Relaxed structures from a DFT study of these cases:
- a Ga dangling bond (backed by three N) with added F near the interface of SiO2 on the polar faces of GaN
- a Ga dangling bond (backed by three N) near the interface of SiO2 on the polar faces of GaN

They can include metastable forms and reference structures, such as a clean host or a free molecule. Learned potentials proposed many of the starting structures, and made any amorphous part.

A periodic cell (FGa79H6N75O73Si33, charge +1), relaxed in r2SCAN:
267
Lattice="11.4786 0 0 -0.4415 11.4701 0 0.483 -0.349 25.1699" pbc="T T T"
N 2.294 8.861 0.433
N 8.453 7.235 0.484
N 4.586 11.127 0.603
N 9.369 4.198 0.67
N 6.237 4.898 0.715
N 3.213 5.747 0.714
N 0.106 6.492 0.709
N 5.402 8.024 0.683
N 1.877 0.473 0.837
N 0.99 3.484 0.847
N 10.701 9.576 0.822
N 7.713 10.372 0.835
N 10.318 1.191 0.876
N 7.183 1.938 0.865
N 4.066 2.733 0.924
Ga 8.004 5.463 1.234
Ga 10.242 7.748 1.243
Ga 4.065 9.36 1.213
Ga 3.705 0.894 1.343
Ga 1.868 7.074 1.258
Ga 7.189 8.565 1.317
Ga 1.02 10.102 1.311
Ga 6.751 0.133 1.385
Ga 8.97 2.441 1.391
Ga 2.742 4.015 1.434
Ga 11.1 4.754 1.357
Ga 4.99 6.214 1.367
Ga 0.555 1.716 1.493
Ga 5.843 3.193 1.47
Ga 9.445 10.902 1.486
N 8.065 5.569 3.18
N 1.892 7.057 3.249
N 10.256 7.792 3.241
N 4.084 9.326 3.22
N 6.743 0.13 3.344
N 3.659 0.883 3.327
N 9.003 2.391 3.317
N 11.143 4.737 3.318
N 4.974 6.269 3.311
N 7.177 8.559 3.277
N 1.015 10.077 3.279
N 0.588 1.684 3.42
N 5.771 3.173 3.359
N 2.742 3.993 3.371
N 9.415 10.841 3.414
Ga 0.116 6.53 3.906
Ga 8.504 7.278 3.915
Ga 5.408 8.055 3.924
Ga 2.345 8.823 3.928
Ga 10.742 9.542 3.948
Ga 1.906 0.375 3.97
Ga 10.296 1.16 4.018
Ga 7.18 1.931 4.016
Ga 4.051 2.674 3.988
Ga 0.983 3.485 4.004
Ga 9.361 4.243 3.972
Ga 6.312 4.982 3.975
Ga 3.212 5.78 3.951
Ga 7.626 10.329 3.974
Ga 4.541 11.086 3.961
F 7.632 3.743 4.759
N 1.893 0.385 5.927
N 1.025 3.464 5.941
N 3.212 5.778 5.907
N 0.14 6.542 5.885
N 8.504 7.27 5.892
N 5.413 8.068 5.905
N 2.345 8.839 5.897
N 10.745 9.559 5.906
N 7.636 10.304 5.934
N 4.532 11.085 5.93
N 10.289 1.164 5.97
N 7.155 1.825 6.004
N 4.082 2.693 5.95
N 9.492 4.276 5.995
N 6.226 5.073 5.998
Ga 8.933 2.469 6.54
Ga 1.898 7.06 6.514
Ga 10.261 7.791 6.539
Ga 6.742 0.085 6.607
Ga 3.652 0.899 6.565
Ga 0.593 1.681 6.576
Ga 5.869 3.224 6.56
Ga 2.77 4 6.567
Ga 11.21 4.756 6.58
Ga 8.052 5.495 6.589
Ga 4.942 6.317 6.616
Ga 7.184 8.532 6.575
Ga 4.099 9.323 6.584
Ga 1.008 10.089 6.585
Ga 9.406 10.823 6.553
N 1.937 7.045 8.45
N 3.648 0.894 8.52
N 0.613 1.665 8.535
N 8.928 2.446 8.477
N 5.852 3.218 8.517
N 2.732 4.005 8.514
N 11.175 4.716 8.527
N 10.267 7.791 8.497
N 7.201 8.543 8.546
N 9.437 10.804 8.504
N 6.764 0.11 8.564
N 8.039 5.5 8.567
N 4.979 6.28 8.581
N 4.13 9.31 8.562
N 1.021 10.087 8.565
Ga 10.275 1.166 9.03
Ga 0.167 6.527 9.023
Ga 7.172 1.931 9.141
Ga 4.064 2.717 9.081
Ga 9.387 4.211 9.136
Ga 1.914 0.392 9.247
Ga 0.996 3.446 9.22
Ga 6.271 4.974 9.249
Ga 3.21 5.765 9.203
Ga 8.518 7.271 9.211
Ga 5.467 8.03 9.239
Ga 2.344 8.796 9.161
Ga 10.751 9.537 9.22
Ga 7.683 10.324 9.191
Ga 4.545 11.122 9.157
N 10.242 1.177 10.906
N 0.242 6.525 10.889
N 3.997 2.749 10.963
N 7.135 1.945 11.092
N 9.371 4.198 11.078
N 3.237 5.752 11.132
N 2.385 8.791 11.112
N 7.752 10.354 11.137
N 4.538 11.143 11.136
N 0.914 3.421 11.241
N 8.519 7.261 11.187
N 1.937 0.402 11.301
N 6.225 4.944 11.262
N 5.493 8.048 11.253
N 10.797 9.48 11.259
Ga 4.138 9.338 11.526
Ga 11.116 4.838 11.623
Ga 6.808 0.152 11.721
Ga 0.437 1.561 11.739
Ga 8.929 2.409 11.681
Ga 5.731 3.108 11.745
Ga 10.352 7.592 11.698
Ga 9.543 10.903 11.7
Ga 3.757 1.042 11.774
Ga 2.732 3.983 11.816
Ga 8.025 5.44 11.779
Ga 1.904 7.003 11.795
Ga 7.281 8.608 11.914
Ga 1.098 10.034 11.933
Ga 4.934 6.26 11.982
O 10.643 6.048 13.066
O 10.975 0.327 13.199
O 4.893 2.03 13.218
H 2.772 3.919 13.341
H 1.713 6.892 13.312
O 8.941 1.975 13.44
O 6.212 11.279 13.455
O 8.195 5.296 13.565
O 7.421 8.918 13.704
O 1.467 9.757 13.673
O 4.827 6.362 13.799
Si 9.831 0.921 14.272
Si 9.614 5.575 14.256
Si 7.086 10.339 14.425
Si 4.973 2.418 14.825
O 8.513 11.106 14.753
O 6.069 3.633 14.87
O 3.169 8.067 14.877
Si 2.396 9.489 14.95
O 10.157 4.24 14.955
O 3.562 10.633 14.951
Si 3.943 6.665 15.121
O 3.521 2.905 15.34
O 2.825 5.477 15.301
O 9.635 6.827 15.279
O 10.588 1.675 15.481
O 5.448 1.189 15.747
O 0.992 3.492 15.679
O 6.11 10.226 15.726
Si 10.904 3.203 15.943
Si 2.501 4.018 15.932
O 7.375 5.849 16.023
Si 4.746 11.07 15.983
Si 6.785 4.32 16.161
O 1.554 9.554 16.311
Si 8.525 6.95 16.439
O 4.783 6.789 16.537
O 8.196 8.53 16.646
O 7.915 3.304 16.698
O 10.511 9.875 16.843
O 5.625 4.447 17.292
O 10.359 3.361 17.476
O 2.631 4.128 17.514
Si 0.498 9.587 17.508
Si 9.031 9.658 17.48
O 4.223 10.796 17.486
O 8.119 10.982 17.668
Si 5.275 5.938 17.856
O 9.122 6.476 17.864
Si 8.826 3.21 18.048
O 0.52 8.16 18.296
O 0.915 10.787 18.533
O 6.608 6.437 18.678
O 8.577 1.824 18.821
Si 2.752 4.877 18.922
O 4.069 5.828 18.919
Si 4.876 -0.175 19.014
Si 8.011 0.322 18.98
O 9.383 9.202 19.001
O 6.419 0.279 19.124
O 8.359 4.369 19.09
Si 8.14 5.977 19.059
O 1.463 5.808 19.209
O 3.987 1.161 19.266
Si 0.99 7.306 19.593
O 2.913 3.664 19.956
O 4.03 10.056 20.007
Si 1.191 -0.13 20.055
O 2.26 8.064 20.244
O 1.63 1.415 20.255
Si 3.114 2.101 20.268
O 8.144 11.082 20.327
Si 9.43 10.111 20.351
O 8.598 6.631 20.454
O 10.694 11.108 20.483
O 11.233 7.141 20.649
Si 2.868 9.393 20.937
O 1.689 10.495 21.061
Si 9.771 7.375 21.289
O 9.478 8.96 21.471
O 3.932 2.177 21.659
O 5.393 0.047 22.301
O 3.243 8.955 22.468
Si 4.826 1.468 22.775
O 9.663 6.769 22.817
O 5.711 8.966 23.407
O 6.028 2.25 23.546
O 4.909 4.469 23.489
O 11.058 4.592 23.51
O 1.126 7.639 23.494
O 9.778 2.226 23.599
O 8.359 4.409 23.593
O 2.317 5.031 23.564
O 6.97 6.57 23.643
O 1.131 1.199 23.71
O 7.781 -0.228 23.798
O 4.27 6.907 23.792
Si 2.281 8.703 23.768
O 8.293 8.658 23.805
Ga 5.597 10.705 23.775
O 9.91 10.655 23.81
O 3.713 0.977 23.92
Ga 6.603 4.025 23.937
Ga 0.752 5.896 23.91
Si 8.523 7.077 23.92
O 1.605 10.189 23.876
Si 9.786 3.771 24.013
Ga 10.864 0.895 24.065
Si 3.767 5.381 24.084
Si 5.728 7.562 24.078
Si 2.304 0.268 24.241
Si 8.439 10.185 24.23
H 7.641 1.538 25.009
H 1.484 3.084 24.993
H 11.132 9.35 24.975
H 4.586 2.403 25.078

A periodic cell (FGa79H6N75O73Si33, charge +2, net moment 1 μB), relaxed in r2SCAN:
267
Lattice="11.4786 0 0 -0.4415 11.4701 0 0.483 -0.349 25.1699" pbc="T T T"
N 2.289 8.844 0.408
N 8.459 7.195 0.491
N 4.587 11.102 0.618
N 9.383 4.199 0.676
N 6.246 4.901 0.716
N 3.215 5.73 0.69
N 0.109 6.486 0.674
N 5.404 8.01 0.657
N 1.885 0.457 0.839
N 1.006 3.465 0.831
N 10.703 9.559 0.816
N 10.315 1.179 0.9
N 7.714 10.335 0.877
N 7.186 1.918 1.006
N 4.096 2.72 0.96
Ga 8.012 5.436 1.235
Ga 1.869 7.058 1.222
Ga 10.25 7.731 1.226
Ga 4.048 9.324 1.174
Ga 3.71 0.877 1.326
Ga 11.133 4.752 1.319
Ga 4.98 6.214 1.335
Ga 7.192 8.512 1.292
Ga 1.025 10.084 1.29
Ga 6.744 0.075 1.378
Ga 9.012 2.452 1.377
Ga 2.752 4.002 1.417
Ga 0.566 1.701 1.481
Ga 5.845 3.231 1.484
Ga 9.457 10.881 1.48
N 8.064 5.472 3.246
N 1.885 7.024 3.217
N 10.251 7.775 3.231
N 7.185 8.424 3.248
N 4.025 9.243 3.178
N 3.68 0.887 3.324
N 11.192 4.749 3.288
N 4.948 6.284 3.284
N 1.017 10.069 3.265
N 0.573 1.674 3.41
N 9.064 2.527 3.359
N 5.816 3.326 3.422
N 2.767 3.964 3.359
N 9.405 10.835 3.412
N 6.229 11.257 3.426
Ga 7.312 2.369 3.894
Ga 9.459 4.323 3.948
Ga 3.197 5.764 3.934
Ga 0.132 6.536 3.888
Ga 8.532 7.216 3.931
Ga 5.386 8.051 3.909
Ga 2.298 8.77 3.917
Ga 10.755 9.533 3.939
Ga 1.891 0.375 3.953
Ga 10.288 1.154 4.013
Ga 4.074 2.672 3.996
Ga 1.002 3.47 3.982
Ga 6.29 5.118 3.971
Ga 7.735 10.092 3.991
Ga 4.346 10.943 3.978
N 6.9 0.685 4.445
N 1.887 0.375 5.909
N 4.082 2.684 5.948
N 0.984 3.454 5.919
N 9.411 4.289 5.902
N 6.296 5.075 5.923
N 3.22 5.754 5.889
N 0.131 6.534 5.864
N 8.522 7.242 5.895
N 5.413 8.063 5.884
N 2.32 8.803 5.881
N 10.752 9.554 5.892
N 7.69 10.188 5.923
N 4.434 11.015 5.918
N 10.269 1.15 5.958
F 7.278 2.412 6.082
Ga 6.703 -0.089 6.385
Ga 11.19 4.774 6.55
Ga 1.895 7.03 6.519
Ga 10.275 7.791 6.546
Ga 3.631 0.882 6.58
Ga 0.617 1.66 6.579
Ga 9.21 2.563 6.636
Ga 2.715 4.001 6.568
Ga 8.064 5.512 6.622
Ga 4.949 6.323 6.592
Ga 7.19 8.461 6.602
Ga 4.058 9.255 6.605
Ga 1.012 10.07 6.587
Ga 9.423 10.791 6.566
Ga 5.661 3.457 6.665
N 6.767 0.161 8.356
N 1.929 7.044 8.441
N 3.635 0.905 8.51
N 0.608 1.665 8.525
N 8.941 2.463 8.481
N 5.824 3.251 8.526
N 2.709 4.008 8.501
N 11.143 4.715 8.483
N 4.982 6.273 8.546
N 10.261 7.795 8.493
N 7.189 8.541 8.546
N 9.44 10.807 8.495
N 8.03 5.504 8.57
N 4.123 9.306 8.555
N 1.015 10.089 8.559
Ga 10.284 1.153 9.05
Ga 0.161 6.526 9.029
Ga 7.158 1.94 9.089
Ga 4.022 2.722 9.103
Ga 7.666 10.346 9.133
Ga 4.555 11.135 9.095
Ga 0.969 3.455 9.222
Ga 9.38 4.243 9.179
Ga 3.206 5.771 9.206
Ga 8.518 7.285 9.228
Ga 5.453 8.025 9.242
Ga 2.329 8.792 9.174
Ga 10.749 9.534 9.235
Ga 1.905 0.388 9.262
Ga 6.264 5.008 9.295
N 10.234 1.184 10.906
N 0.227 6.525 10.884
N 7.123 1.953 11.033
N 3.981 2.764 10.968
N 9.358 4.212 11.095
N 3.225 5.765 11.119
N 2.375 8.803 11.112
N 7.731 10.372 11.076
N 4.547 11.16 11.072
N 0.895 3.427 11.232
N 8.511 7.271 11.186
N 5.48 8.053 11.24
N 1.932 0.408 11.299
N 6.217 4.958 11.277
N 10.786 9.488 11.263
Ga 4.131 9.355 11.5
Ga 11.11 4.849 11.644
Ga 6.804 0.162 11.692
Ga 8.915 2.415 11.668
Ga 5.723 3.114 11.742
Ga 10.35 7.592 11.711
Ga 9.528 10.908 11.692
Ga 3.76 1.047 11.762
Ga 0.428 1.565 11.757
Ga 2.714 4.002 11.826
Ga 8.017 5.458 11.806
Ga 1.896 7.002 11.817
Ga 7.27 8.625 11.886
Ga 1.093 10.036 11.947
Ga 4.907 6.271 11.995
O 10.621 6.069 13.067
O 10.967 0.352 13.189
O 4.906 2.041 13.204
H 2.732 3.941 13.346
H 1.677 6.925 13.321
O 8.915 1.984 13.423
O 6.2 11.283 13.421
O 8.184 5.317 13.585
O 7.44 8.944 13.668
O 1.465 9.774 13.682
O 4.806 6.386 13.806
Si 9.818 0.944 14.263
Si 9.607 5.593 14.272
Si 7.081 10.354 14.401
O 8.503 11.125 14.733
Si 4.979 2.432 14.82
O 6.074 3.647 14.866
O 10.163 4.252 14.946
O 3.158 8.082 14.914
O 3.561 10.649 14.949
Si 2.393 9.507 14.963
Si 3.935 6.68 15.143
O 3.524 2.913 15.328
O 2.83 5.483 15.332
O 9.638 6.839 15.298
O 10.576 1.695 15.468
O 5.461 1.199 15.731
O 0.996 3.498 15.681
O 6.11 10.234 15.701
Si 10.906 3.217 15.942
Si 2.506 4.019 15.944
O 7.384 5.852 16.04
Si 4.75 11.083 15.976
Si 6.787 4.325 16.167
O 1.55 9.601 16.322
O 4.794 6.801 16.547
Si 8.527 6.958 16.458
O 7.914 3.304 16.703
O 8.192 8.536 16.663
O 10.504 9.887 16.853
O 5.624 4.451 17.293
O 10.36 3.372 17.473
O 2.635 4.098 17.529
Si 0.493 9.609 17.517
Si 9.028 9.664 17.495
O 4.241 10.82 17.485
O 8.109 10.982 17.683
Si 5.276 5.941 17.862
O 9.125 6.486 17.884
Si 8.829 3.213 18.05
O 0.528 8.176 18.295
O 0.896 10.805 18.554
O 6.607 6.434 18.694
O 8.591 1.828 18.829
Si 2.752 4.87 18.926
O 4.066 5.825 18.921
Si 4.883 -0.16 19.017
Si 8.014 0.331 18.993
O 9.393 9.214 19.018
O 6.423 0.299 19.148
O 8.361 4.369 19.097
Si 8.139 5.976 19.07
O 1.462 5.808 19.201
O 3.987 1.169 19.286
Si 0.997 7.309 19.583
O 2.91 3.672 19.982
O 4.036 10.062 20
Si 1.191 -0.124 20.08
O 2.27 8.059 20.242
O 1.64 1.417 20.303
Si 3.122 2.11 20.293
O 8.149 11.092 20.345
Si 9.433 10.118 20.369
O 8.599 6.625 20.471
O 10.698 11.11 20.53
O 11.239 7.153 20.646
Si 2.876 9.392 20.924
O 1.695 10.487 21.071
Si 9.777 7.38 21.283
O 9.466 8.96 21.489
O 3.954 2.193 21.684
O 5.387 0.051 22.309
O 3.254 8.955 22.462
Si 4.841 1.473 22.796
O 9.687 6.764 22.82
O 5.74 8.958 23.387
O 4.92 4.462 23.475
O 11.073 4.556 23.507
O 2.32 5.031 23.54
O 1.116 7.641 23.473
O 6.042 2.228 23.61
O 8.368 4.415 23.609
O 6.979 6.552 23.625
O 1.126 1.195 23.731
O 9.748 2.202 23.65
Si 2.276 8.699 23.74
Ga 5.6 10.692 23.749
O 4.277 6.902 23.775
O 9.904 10.635 23.846
O 7.777 -0.232 23.889
O 3.718 0.986 23.948
Ga 6.607 4.007 23.914
Ga 0.751 5.893 23.863
Si 8.534 7.04 23.912
O 8.302 8.629 23.851
O 1.604 10.186 23.875
Si 9.792 3.759 24.012
Si 5.738 7.548 24.047
Ga 10.862 0.876 24.07
Si 3.773 5.374 24.051
Si 2.311 0.263 24.238
Si 8.438 10.159 24.261
H 1.504 3.057 24.977
H 11.132 9.333 24.968
H 7.621 1.506 25.144
H 4.669 2.392 25.113

A periodic cell (FGa79H6N75O73Si33, charge +3), relaxed in r2SCAN:
267
Lattice="11.4786 0 0 -0.4415 11.4701 0 0.483 -0.349 25.1699" pbc="T T T"
N 2.289 8.852 0.416
N 8.458 7.178 0.486
N 5.401 8.028 0.641
N 4.541 11.098 0.554
N 9.371 4.186 0.694
N 6.229 4.922 0.714
N 3.203 5.742 0.685
N 0.103 6.485 0.673
N 1.87 0.468 0.831
N 0.986 3.47 0.825
N 10.71 9.553 0.809
N 10.294 1.171 0.897
N 4.067 2.735 0.94
N 7.759 10.286 0.865
N 7.163 1.97 0.966
Ga 6.772 0.092 1.054
Ga 8.001 5.427 1.238
Ga 1.858 7.067 1.213
Ga 10.246 7.726 1.221
Ga 4.051 9.339 1.161
Ga 3.696 0.89 1.281
Ga 11.117 4.755 1.318
Ga 4.964 6.234 1.329
Ga 7.197 8.488 1.291
Ga 1.026 10.092 1.281
Ga 8.991 2.441 1.389
Ga 2.725 4.018 1.406
Ga 0.547 1.707 1.466
Ga 5.806 3.258 1.472
Ga 9.47 10.869 1.481
N 8.051 5.446 3.248
N 1.887 7.047 3.215
N 10.254 7.768 3.23
N 7.2 8.369 3.247
N 4.08 9.316 3.193
N 6.473 11.255 3.244
N 3.655 0.928 3.3
N 11.161 4.742 3.29
N 4.93 6.316 3.281
N 1.033 10.078 3.262
N 0.539 1.684 3.402
N 8.984 2.479 3.392
N 5.749 3.376 3.41
N 2.73 3.989 3.351
N 9.43 10.813 3.413
Ga 1.853 0.394 3.949
Ga 7.203 2.388 3.873
Ga 3.188 5.779 3.936
Ga 0.129 6.53 3.889
Ga 8.549 7.175 3.937
Ga 5.403 8.063 3.924
Ga 2.31 8.782 3.919
Ga 10.781 9.515 3.944
Ga 10.266 1.139 4.023
Ga 4.026 2.714 3.997
Ga 0.976 3.478 3.984
Ga 9.431 4.29 3.955
Ga 6.271 5.147 3.972
Ga 7.806 9.995 3.997
Ga 4.21 10.997 4.035
N 6.836 0.591 4.206
N 1.894 0.382 5.905
N 4.068 2.698 5.944
N 0.979 3.455 5.919
N 9.394 4.272 5.905
N 6.296 5.068 5.922
N 3.222 5.764 5.889
N 0.136 6.531 5.863
N 8.528 7.237 5.898
N 5.423 8.072 5.893
N 2.342 8.823 5.879
N 10.765 9.55 5.894
N 7.699 10.194 5.911
N 4.472 11.066 5.924
N 10.27 1.142 5.962
F 7.226 2.284 5.998
Ga 1.899 7.04 6.524
Ga 6.292 11.351 6.451
Ga 3.621 0.913 6.606
Ga 0.616 1.665 6.588
Ga 9.195 2.546 6.634
Ga 2.703 4.016 6.578
Ga 11.181 4.771 6.555
Ga 8.062 5.507 6.633
Ga 4.949 6.324 6.603
Ga 10.283 7.787 6.557
Ga 7.202 8.454 6.618
Ga 4.074 9.264 6.62
Ga 1.019 10.078 6.6
Ga 9.441 10.786 6.58
Ga 5.654 3.455 6.667
N 6.772 0.147 8.386
N 1.932 7.05 8.441
N 3.638 0.908 8.522
N 0.608 1.665 8.527
N 8.931 2.455 8.475
N 5.829 3.245 8.521
N 2.709 4.011 8.505
N 11.141 4.714 8.483
N 10.265 7.795 8.498
N 9.444 10.802 8.501
N 8.03 5.503 8.574
N 4.984 6.275 8.551
N 7.195 8.541 8.552
N 4.129 9.314 8.555
N 1.02 10.093 8.564
Ga 0.164 6.524 9.036
Ga 10.284 1.151 9.058
Ga 7.158 1.938 9.109
Ga 4.022 2.728 9.117
Ga 4.551 11.137 9.126
Ga 0.968 3.456 9.233
Ga 9.38 4.239 9.184
Ga 3.207 5.776 9.216
Ga 8.524 7.282 9.241
Ga 2.334 8.795 9.186
Ga 7.68 10.337 9.164
Ga 1.905 0.391 9.281
Ga 6.266 5.007 9.303
Ga 5.457 8.027 9.256
Ga 10.756 9.531 9.251
N 10.236 1.183 10.911
N 0.231 6.523 10.888
N 7.124 1.951 11.044
N 3.985 2.766 10.977
N 9.36 4.208 11.095
N 3.227 5.766 11.125
N 2.382 8.804 11.118
N 7.738 10.37 11.096
N 4.548 11.16 11.089
N 0.897 3.426 11.236
N 8.514 7.269 11.193
N 5.484 8.055 11.247
N 1.936 0.411 11.307
N 6.22 4.956 11.278
N 10.791 9.486 11.27
Ga 4.135 9.355 11.528
Ga 6.809 0.161 11.714
Ga 8.919 2.414 11.68
Ga 11.112 4.848 11.651
Ga 10.355 7.588 11.725
Ga 9.535 10.908 11.709
Ga 3.764 1.052 11.785
Ga 0.429 1.564 11.77
Ga 5.726 3.115 11.758
Ga 2.715 4.004 11.835
Ga 8.021 5.456 11.813
Ga 1.898 7.003 11.826
Ga 7.275 8.62 11.906
Ga 4.911 6.269 12.003
Ga 1.098 10.037 11.957
O 10.621 6.066 13.069
O 10.973 0.354 13.193
O 4.91 2.036 13.21
H 1.671 6.933 13.329
O 8.912 1.973 13.428
H 2.735 3.938 13.354
O 6.197 11.264 13.434
O 8.189 5.309 13.588
O 7.442 8.932 13.685
O 1.478 9.781 13.687
O 4.82 6.379 13.808
Si 9.82 0.94 14.274
Si 9.611 5.588 14.279
Si 7.085 10.344 14.419
O 8.511 11.116 14.734
Si 4.985 2.431 14.831
O 6.083 3.644 14.867
O 10.17 4.244 14.944
O 3.173 8.082 14.898
Si 2.406 9.505 14.969
O 3.572 10.649 14.958
Si 3.943 6.679 15.144
O 3.528 2.913 15.327
O 2.836 5.484 15.326
O 9.647 6.836 15.299
O 10.582 1.692 15.473
O 5.469 1.2 15.739
O 1.002 3.498 15.684
O 6.117 10.234 15.721
Si 10.913 3.215 15.948
Si 2.512 4.021 15.944
O 7.397 5.847 16.041
Si 4.756 11.085 15.989
Si 6.796 4.321 16.17
O 1.564 9.587 16.327
O 4.801 6.802 16.546
Si 8.537 6.956 16.462
O 7.919 3.296 16.708
O 8.204 8.535 16.663
O 10.518 9.885 16.862
O 5.63 4.452 17.293
O 10.365 3.37 17.477
O 2.647 4.105 17.527
Si 0.509 9.614 17.524
Si 9.041 9.659 17.499
O 4.24 10.827 17.497
O 8.126 10.98 17.692
Si 5.285 5.943 17.861
O 9.136 6.485 17.888
Si 8.835 3.208 18.055
O 0.549 8.192 18.321
O 0.915 10.819 18.55
O 6.617 6.436 18.692
O 8.6 1.825 18.839
Si 2.763 4.877 18.924
O 4.078 5.83 18.923
Si 4.893 -0.157 19.027
Si 8.026 0.326 19
O 9.401 9.202 19.023
O 8.367 4.366 19.099
Si 8.146 5.973 19.069
O 6.435 0.291 19.154
O 1.475 5.815 19.2
O 4.003 1.173 19.313
Si 1.012 7.309 19.597
O 2.914 3.68 19.98
O 4.044 10.061 20.011
Si 1.198 -0.116 20.076
O 1.644 1.423 20.31
Si 3.123 2.121 20.297
O 2.28 8.049 20.285
Si 9.444 10.11 20.369
O 8.157 11.082 20.355
O 8.605 6.62 20.475
O 10.706 11.108 20.525
O 11.254 7.139 20.658
Si 2.88 9.401 20.929
O 1.698 10.493 21.074
Si 9.788 7.371 21.279
O 9.484 8.951 21.492
O 3.94 2.222 21.701
O 5.427 0.1 22.254
O 3.265 9.003 22.488
Si 4.845 1.496 22.787
O 9.702 6.742 22.818
O 5.777 8.923 23.308
O 4.907 4.476 23.468
O 11.079 4.529 23.535
O 2.308 5.03 23.539
O 1.123 7.637 23.475
O 6.035 2.25 23.622
O 8.372 4.439 23.633
O 6.969 6.523 23.627
O 1.111 1.203 23.733
O 9.707 2.196 23.667
Si 2.267 8.709 23.741
Ga 5.531 10.639 23.659
O 4.264 6.914 23.774
O 8.3 8.59 23.822
O 9.869 10.65 23.789
O 3.724 0.945 23.924
Ga 6.597 4.044 23.905
Ga 0.739 5.891 23.853
Si 8.536 6.996 23.9
O 1.565 10.182 23.887
O 7.707 -0.294 24.036
Si 9.784 3.752 24.027
Si 3.758 5.384 24.043
Si 5.737 7.539 24.024
Ga 10.845 0.879 24.056
Si 2.296 0.262 24.224
Si 8.449 10.107 24.25
H 1.48 3.068 24.97
H 11.148 9.321 24.961
H 7.612 1.677 25.104
H 4.647 2.423 25.093
